Relaxed structures from a DFT study of Pt on Ru's site at the coherent twin boundary on (10-12) in Ru (P63/mmc)

They can include metastable forms and reference structures, such as a clean host or a free molecule. Learned potentials proposed many of the starting structures, and made any amorphous part.

A guest at one site (PtRu263), relaxed in r2SCAN:
264
Lattice="8.1128 -6.3332 0 8.1128 6.3332 0 0 0 34.8499" pbc="T T T"
Ru 8.113 5.906 0.448
Ru 2.705 -0.399 0.458
Ru 5.407 -0.396 0.461
Ru 8.113 -0.394 0.461
Ru 10.819 -0.396 0.461
Ru 13.521 -0.399 0.458
Ru 5.39 -4.145 0.978
Pt 8.113 -4.149 0.979
Ru 10.836 -4.145 0.978
Ru 5.401 2.187 0.979
Ru 8.113 2.184 0.981
Ru 10.824 2.187 0.979
Ru 4.054 -2.137 2.019
Ru 6.749 -2.114 2.034
Ru 9.477 -2.114 2.034
Ru 12.171 -2.137 2.019
Ru 6.76 4.19 2.018
Ru 9.466 4.19 2.018
Ru 1.36 0.441 2.571
Ru 14.866 0.441 2.571
Ru 4.056 0.454 2.559
Ru 6.758 0.458 2.559
Ru 9.468 0.458 2.559
Ru 12.17 0.454 2.559
Ru 5.408 -3.858 3.621
Ru 8.113 -3.852 3.646
Ru 10.818 -3.858 3.621
Ru 5.408 2.475 3.619
Ru 8.113 2.47 3.616
Ru 10.818 2.475 3.619
Ru 2.7 -1.266 4.106
Ru 5.404 -1.268 4.113
Ru 8.113 -1.268 4.113
Ru 10.822 -1.269 4.113
Ru 13.526 -1.266 4.106
Ru 8.113 5.061 4.112
Ru 1.353 0.719 5.195
Ru 4.056 0.719 5.193
Ru 6.76 0.719 5.193
Ru 9.466 0.719 5.193
Ru 12.17 0.719 5.193
Ru 14.873 0.719 5.195
Ru 4.06 -3.035 5.724
Ru 6.76 -3.034 5.727
Ru 9.466 -3.034 5.727
Ru 12.165 -3.035 5.724
Ru 6.762 3.3 5.725
Ru 9.464 3.3 5.725
Ru 2.706 -1.037 6.689
Ru 5.409 -1.038 6.691
Ru 8.113 -1.034 6.693
Ru 10.817 -1.038 6.691
Ru 13.52 -1.037 6.689
Ru 8.113 5.296 6.692
Ru 8.113 -4.641 7.333
Ru 2.705 1.695 7.334
Ru 5.409 1.697 7.334
Ru 8.113 1.694 7.332
Ru 10.817 1.697 7.334
Ru 13.521 1.695 7.334
Ru 4.057 -2.748 8.644
Ru 6.761 -2.746 8.644
Ru 9.465 -2.746 8.644
Ru 12.169 -2.748 8.644
Ru 1.352 -0.16 8.641
Ru 4.057 -0.159 8.641
Ru 6.76 -0.157 8.642
Ru 9.466 -0.157 8.642
Ru 12.169 -0.159 8.641
Ru 14.873 -0.16 8.641
Ru 6.761 3.586 8.643
Ru 9.465 3.586 8.643
Ru 8.113 -4.64 9.952
Ru 2.704 1.693 9.952
Ru 5.408 1.694 9.951
Ru 8.113 1.692 9.952
Ru 10.818 1.694 9.951
Ru 13.522 1.693 9.952
Ru 2.704 -1.036 10.591
Ru 5.409 -1.036 10.592
Ru 8.113 -1.035 10.591
Ru 10.817 -1.036 10.592
Ru 13.521 -1.036 10.591
Ru 8.113 5.298 10.592
Ru 4.057 -3.033 11.561
Ru 6.761 -3.033 11.561
Ru 9.465 -3.033 11.561
Ru 12.169 -3.033 11.561
Ru 6.761 3.3 11.561
Ru 9.465 3.3 11.561
Ru 1.352 0.719 12.092
Ru 4.056 0.719 12.092
Ru 6.761 0.719 12.092
Ru 9.465 0.719 12.092
Ru 12.169 0.719 12.092
Ru 14.874 0.719 12.092
Ru 2.704 -1.271 13.17
Ru 5.409 -1.271 13.171
Ru 8.113 -1.271 13.17
Ru 10.817 -1.271 13.171
Ru 13.521 -1.271 13.17
Ru 8.113 5.062 13.17
Ru 5.409 -3.86 13.665
Ru 8.113 -3.86 13.665
Ru 10.817 -3.86 13.665
Ru 5.408 2.473 13.665
Ru 8.113 2.473 13.665
Ru 10.817 2.473 13.665
Ru 1.352 0.455 14.722
Ru 4.056 0.455 14.722
Ru 6.761 0.455 14.722
Ru 9.465 0.455 14.722
Ru 12.169 0.455 14.722
Ru 14.874 0.455 14.722
Ru 4.056 -2.138 15.263
Ru 6.761 -2.138 15.263
Ru 9.465 -2.138 15.263
Ru 12.169 -2.138 15.263
Ru 6.761 4.195 15.263
Ru 9.465 4.195 15.263
Ru 5.409 -4.146 16.3
Ru 8.113 -4.146 16.3
Ru 10.817 -4.146 16.3
Ru 5.409 2.187 16.3
Ru 8.113 2.187 16.3
Ru 10.817 2.187 16.3
Ru 2.704 -0.397 16.819
Ru 5.408 -0.397 16.819
Ru 8.113 -0.397 16.819
Ru 10.817 -0.397 16.819
Ru 13.521 -0.397 16.819
Ru 8.113 5.936 16.819
Ru 4.056 -2.417 17.886
Ru 6.761 -2.417 17.885
Ru 9.465 -2.417 17.885
Ru 12.169 -2.417 17.886
Ru 6.761 3.916 17.885
Ru 9.465 3.916 17.885
Ru 6.761 -5.001 18.404
Ru 9.465 -5.001 18.404
Ru 4.056 1.332 18.404
Ru 6.761 1.332 18.404
Ru 9.465 1.332 18.404
Ru 12.169 1.332 18.404
Ru 2.704 -0.676 19.442
Ru 5.409 -0.676 19.442
Ru 8.113 -0.676 19.442
Ru 10.817 -0.676 19.442
Ru 13.521 -0.676 19.442
Ru 8.113 5.657 19.442
Ru 5.409 -3.269 19.982
Ru 8.113 -3.269 19.982
Ru 10.817 -3.269 19.982
Ru 5.409 3.064 19.982
Ru 8.113 3.064 19.982
Ru 10.817 3.064 19.982
Ru 1.352 1.045 21.04
Ru 4.056 1.045 21.04
Ru 6.761 1.046 21.04
Ru 9.465 1.046 21.04
Ru 12.169 1.045 21.04
Ru 14.873 1.045 21.04
Ru 4.056 -1.544 21.534
Ru 6.761 -1.544 21.534
Ru 9.465 -1.544 21.534
Ru 12.169 -1.544 21.534
Ru 6.761 4.789 21.534
Ru 9.465 4.789 21.534
Ru 5.409 -3.533 22.613
Ru 8.113 -3.533 22.613
Ru 10.817 -3.533 22.613
Ru 5.408 2.8 22.613
Ru 8.113 2.8 22.613
Ru 10.817 2.8 22.613
Ru 8.113 -6.114 23.143
Ru 2.704 0.219 23.143
Ru 5.409 0.219 23.144
Ru 8.113 0.219 23.143
Ru 10.817 0.219 23.144
Ru 13.521 0.219 23.143
Ru 4.057 -1.779 24.112
Ru 6.761 -1.779 24.112
Ru 9.465 -1.779 24.112
Ru 12.169 -1.779 24.112
Ru 6.761 4.555 24.112
Ru 9.465 4.555 24.112
Ru 6.761 -4.51 24.754
Ru 9.465 -4.51 24.754
Ru 4.057 1.823 24.754
Ru 6.761 1.823 24.755
Ru 9.465 1.823 24.755
Ru 12.169 1.823 24.754
Ru 5.409 -2.657 26.062
Ru 8.113 -2.656 26.062
Ru 10.817 -2.657 26.062
Ru 2.704 -0.068 26.064
Ru 5.408 -0.068 26.064
Ru 8.113 -0.066 26.068
Ru 10.817 -0.068 26.064
Ru 13.522 -0.068 26.064
Ru 5.409 3.676 26.062
Ru 8.113 3.676 26.061
Ru 10.817 3.676 26.062
Ru 8.113 6.265 26.063
Ru 6.761 -4.509 27.372
Ru 9.465 -4.509 27.372
Ru 4.057 1.825 27.372
Ru 6.76 1.824 27.371
Ru 9.465 1.824 27.371
Ru 12.169 1.825 27.372
Ru 4.057 -1.781 28.012
Ru 6.76 -1.78 28.013
Ru 9.465 -1.78 28.013
Ru 12.169 -1.781 28.012
Ru 6.761 4.55 28.012
Ru 9.465 4.55 28.012
Ru 8.113 -6.115 28.982
Ru 2.703 0.216 28.979
Ru 5.408 0.217 28.982
Ru 8.113 0.216 28.98
Ru 10.817 0.217 28.982
Ru 13.523 0.216 28.979
Ru 5.408 -3.536 29.514
Ru 8.113 -3.535 29.513
Ru 10.818 -3.536 29.514
Ru 5.41 2.797 29.511
Ru 8.113 2.799 29.516
Ru 10.816 2.797 29.511
Ru 4.057 -1.544 30.592
Ru 6.761 -1.546 30.591
Ru 9.465 -1.546 30.591
Ru 12.169 -1.544 30.592
Ru 6.76 4.787 30.591
Ru 9.466 4.787 30.591
Ru 1.356 1.045 31.083
Ru 4.056 1.048 31.084
Ru 6.761 1.042 31.085
Ru 9.465 1.042 31.085
Ru 12.17 1.048 31.084
Ru 14.87 1.045 31.083
Ru 5.407 -3.271 32.141
Ru 8.113 -3.271 32.14
Ru 10.818 -3.271 32.141
Ru 5.41 3.064 32.145
Ru 8.113 3.06 32.145
Ru 10.816 3.064 32.145
Ru 2.708 -0.678 32.682
Ru 5.413 -0.683 32.69
Ru 8.113 -0.677 32.684
Ru 10.813 -0.683 32.69
Ru 13.518 -0.678 32.682
Ru 8.113 5.652 32.682
Ru 6.749 -5.016 33.699
Ru 9.477 -5.016 33.699
Ru 4.06 1.329 33.719
Ru 6.76 1.331 33.724
Ru 9.466 1.331 33.724
Ru 12.165 1.329 33.719
Ru 4.056 -2.417 34.242
Ru 6.749 -2.407 34.232
Ru 9.477 -2.407 34.232
Ru 12.17 -2.417 34.242
Ru 6.761 3.912 34.244
Ru 9.465 3.912 34.244

A guest at one site (PtRu263), relaxed in r2SCAN:
264
Lattice="8.1128 -6.3332 0 8.1128 6.3332 0 0 0 34.8499" pbc="T T T"
Ru 2.712 -0.398 0.461
Ru 5.389 -0.4 0.464
Pt 8.113 -0.4 0.458
Ru 10.836 -0.4 0.464
Ru 13.514 -0.398 0.461
Ru 8.113 5.937 0.459
Ru 8.113 -4.151 0.978
Ru 5.407 -4.149 0.979
Ru 10.819 -4.149 0.979
Ru 5.409 2.188 0.981
Ru 8.113 2.217 0.991
Ru 10.816 2.188 0.981
Ru 4.057 -2.139 2.018
Ru 6.749 -2.15 2.029
Ru 9.477 -2.15 2.029
Ru 12.169 -2.139 2.018
Ru 6.761 4.2 2.018
Ru 9.465 4.2 2.018
Ru 1.353 0.455 2.558
Ru 4.052 0.458 2.563
Ru 6.751 0.47 2.587
Ru 9.475 0.47 2.587
Ru 12.173 0.458 2.563
Ru 14.873 0.455 2.558
Ru 5.413 -3.854 3.612
Ru 8.113 -3.861 3.618
Ru 10.813 -3.854 3.612
Ru 5.406 2.474 3.619
Ru 8.113 2.477 3.619
Ru 10.82 2.474 3.619
Ru 2.703 -1.272 4.111
Ru 5.408 -1.27 4.115
Ru 8.113 -1.271 4.114
Ru 10.818 -1.27 4.115
Ru 13.523 -1.272 4.111
Ru 8.113 5.066 4.112
Ru 1.352 0.721 5.193
Ru 4.057 0.716 5.194
Ru 6.757 0.721 5.196
Ru 9.468 0.721 5.196
Ru 12.169 0.716 5.194
Ru 14.873 0.721 5.193
Ru 4.057 -3.032 5.721
Ru 6.76 -3.031 5.723
Ru 9.465 -3.031 5.723
Ru 12.169 -3.032 5.721
Ru 6.76 3.302 5.724
Ru 9.465 3.302 5.724
Ru 2.703 -1.033 6.693
Ru 5.408 -1.035 6.692
Ru 8.113 -1.035 6.692
Ru 10.818 -1.035 6.692
Ru 13.522 -1.033 6.693
Ru 8.113 5.299 6.691
Ru 8.113 -4.638 7.333
Ru 2.704 1.693 7.331
Ru 5.409 1.696 7.333
Ru 8.113 1.692 7.331
Ru 10.817 1.696 7.333
Ru 13.521 1.693 7.331
Ru 4.057 -2.747 8.645
Ru 6.76 -2.747 8.64
Ru 9.465 -2.747 8.64
Ru 12.169 -2.747 8.645
Ru 1.353 -0.158 8.644
Ru 4.056 -0.158 8.643
Ru 6.761 -0.158 8.642
Ru 9.465 -0.158 8.642
Ru 12.17 -0.158 8.643
Ru 14.873 -0.158 8.644
Ru 6.761 3.588 8.645
Ru 9.465 3.588 8.645
Ru 8.113 -4.638 9.949
Ru 2.704 1.695 9.95
Ru 5.408 1.694 9.951
Ru 8.113 1.694 9.95
Ru 10.817 1.694 9.951
Ru 13.522 1.695 9.95
Ru 2.704 -1.036 10.593
Ru 5.409 -1.036 10.592
Ru 8.113 -1.036 10.592
Ru 10.817 -1.036 10.592
Ru 13.521 -1.036 10.593
Ru 8.113 5.297 10.592
Ru 4.057 -3.033 11.56
Ru 6.761 -3.033 11.561
Ru 9.465 -3.033 11.561
Ru 12.169 -3.033 11.56
Ru 6.761 3.3 11.561
Ru 9.465 3.3 11.561
Ru 1.352 0.719 12.092
Ru 4.056 0.719 12.092
Ru 6.761 0.719 12.092
Ru 9.465 0.719 12.092
Ru 12.169 0.719 12.092
Ru 14.874 0.719 12.092
Ru 2.704 -1.271 13.171
Ru 5.409 -1.271 13.17
Ru 8.113 -1.271 13.17
Ru 10.817 -1.271 13.17
Ru 13.521 -1.271 13.171
Ru 8.113 5.062 13.17
Ru 5.409 -3.86 13.665
Ru 8.113 -3.86 13.665
Ru 10.817 -3.86 13.665
Ru 5.409 2.473 13.665
Ru 8.113 2.473 13.665
Ru 10.817 2.473 13.665
Ru 1.352 0.454 14.722
Ru 4.056 0.454 14.722
Ru 6.761 0.454 14.722
Ru 9.465 0.454 14.722
Ru 12.169 0.454 14.722
Ru 14.874 0.454 14.722
Ru 4.056 -2.139 15.263
Ru 6.761 -2.139 15.263
Ru 9.465 -2.139 15.263
Ru 12.169 -2.139 15.263
Ru 6.761 4.194 15.263
Ru 9.465 4.194 15.263
Ru 5.409 -4.147 16.3
Ru 8.113 -4.147 16.3
Ru 10.817 -4.147 16.3
Ru 5.409 2.186 16.3
Ru 8.113 2.186 16.3
Ru 10.817 2.186 16.3
Ru 2.704 -0.398 16.819
Ru 5.409 -0.398 16.819
Ru 8.113 -0.398 16.819
Ru 10.817 -0.398 16.819
Ru 13.521 -0.398 16.819
Ru 8.113 5.935 16.819
Ru 4.056 -2.418 17.885
Ru 6.761 -2.418 17.886
Ru 9.465 -2.418 17.886
Ru 12.169 -2.418 17.885
Ru 6.761 3.915 17.885
Ru 9.465 3.915 17.885
Ru 6.761 -5.002 18.404
Ru 9.465 -5.002 18.404
Ru 4.056 1.331 18.405
Ru 6.761 1.331 18.405
Ru 9.465 1.331 18.405
Ru 12.169 1.331 18.405
Ru 2.704 -0.677 19.442
Ru 5.409 -0.677 19.442
Ru 8.113 -0.677 19.442
Ru 10.817 -0.677 19.442
Ru 13.521 -0.677 19.442
Ru 8.113 5.656 19.442
Ru 5.409 -3.27 19.982
Ru 8.113 -3.27 19.982
Ru 10.817 -3.27 19.982
Ru 5.409 3.063 19.982
Ru 8.113 3.063 19.982
Ru 10.817 3.063 19.982
Ru 1.352 1.044 21.04
Ru 4.057 1.045 21.04
Ru 6.761 1.044 21.04
Ru 9.465 1.044 21.04
Ru 12.169 1.045 21.04
Ru 14.873 1.044 21.04
Ru 4.056 -1.545 21.534
Ru 6.761 -1.545 21.534
Ru 9.465 -1.545 21.534
Ru 12.169 -1.545 21.534
Ru 6.761 4.789 21.534
Ru 9.465 4.789 21.534
Ru 5.409 -3.535 22.612
Ru 8.113 -3.534 22.612
Ru 10.817 -3.535 22.612
Ru 5.409 2.799 22.612
Ru 8.113 2.799 22.612
Ru 10.817 2.799 22.612
Ru 8.113 -6.116 23.144
Ru 2.704 0.218 23.143
Ru 5.409 0.218 23.144
Ru 8.113 0.218 23.144
Ru 10.817 0.218 23.144
Ru 13.521 0.218 23.143
Ru 4.057 -1.78 24.112
Ru 6.761 -1.78 24.112
Ru 9.465 -1.78 24.112
Ru 12.169 -1.78 24.112
Ru 6.76 4.553 24.112
Ru 9.465 4.553 24.112
Ru 6.76 -4.51 24.753
Ru 9.465 -4.51 24.753
Ru 4.057 1.823 24.753
Ru 6.761 1.823 24.754
Ru 9.465 1.823 24.754
Ru 12.169 1.823 24.753
Ru 5.409 -2.658 26.062
Ru 8.113 -2.658 26.062
Ru 10.817 -2.658 26.062
Ru 2.705 -0.068 26.064
Ru 5.409 -0.068 26.063
Ru 8.113 -0.068 26.063
Ru 10.817 -0.068 26.063
Ru 13.521 -0.068 26.064
Ru 5.408 3.676 26.062
Ru 8.113 3.677 26.063
Ru 10.817 3.676 26.062
Ru 8.113 6.265 26.059
Ru 6.761 -4.512 27.37
Ru 9.464 -4.512 27.37
Ru 4.056 1.824 27.372
Ru 6.76 1.825 27.373
Ru 9.465 1.825 27.373
Ru 12.17 1.824 27.372
Ru 4.057 -1.781 28.012
Ru 6.761 -1.78 28.012
Ru 9.464 -1.78 28.012
Ru 12.169 -1.781 28.012
Ru 6.76 4.551 28.012
Ru 9.466 4.551 28.012
Ru 8.113 -6.117 28.983
Ru 2.703 0.215 28.979
Ru 5.408 0.217 28.981
Ru 8.113 0.218 28.981
Ru 10.817 0.217 28.981
Ru 13.523 0.215 28.979
Ru 5.408 -3.534 29.515
Ru 8.113 -3.537 29.51
Ru 10.818 -3.534 29.515
Ru 5.408 2.798 29.515
Ru 8.113 2.8 29.512
Ru 10.818 2.798 29.515
Ru 4.059 -1.543 30.59
Ru 6.761 -1.544 30.588
Ru 9.465 -1.544 30.588
Ru 12.167 -1.543 30.59
Ru 6.761 4.788 30.59
Ru 9.465 4.788 30.59
Ru 1.354 1.043 31.086
Ru 4.056 1.045 31.085
Ru 6.76 1.044 31.083
Ru 9.465 1.044 31.083
Ru 12.17 1.045 31.085
Ru 14.872 1.043 31.086
Ru 5.404 -3.272 32.143
Ru 8.113 -3.275 32.141
Ru 10.821 -3.272 32.143
Ru 5.414 3.058 32.148
Ru 8.113 3.064 32.144
Ru 10.812 3.058 32.148
Ru 2.705 -0.68 32.684
Ru 5.407 -0.678 32.683
Ru 8.113 -0.688 32.655
Ru 10.819 -0.678 32.683
Ru 13.52 -0.68 32.684
Ru 8.113 5.658 32.686
Ru 6.758 -5.005 33.724
Ru 9.468 -5.005 33.724
Ru 4.056 1.332 33.723
Ru 6.755 1.346 33.712
Ru 9.471 1.346 33.712
Ru 12.17 1.332 33.723
Ru 4.055 -2.419 34.242
Ru 6.75 -2.439 34.227
Ru 9.476 -2.439 34.227
Ru 12.171 -2.419 34.242
Ru 6.76 3.921 34.244
Ru 9.466 3.921 34.244
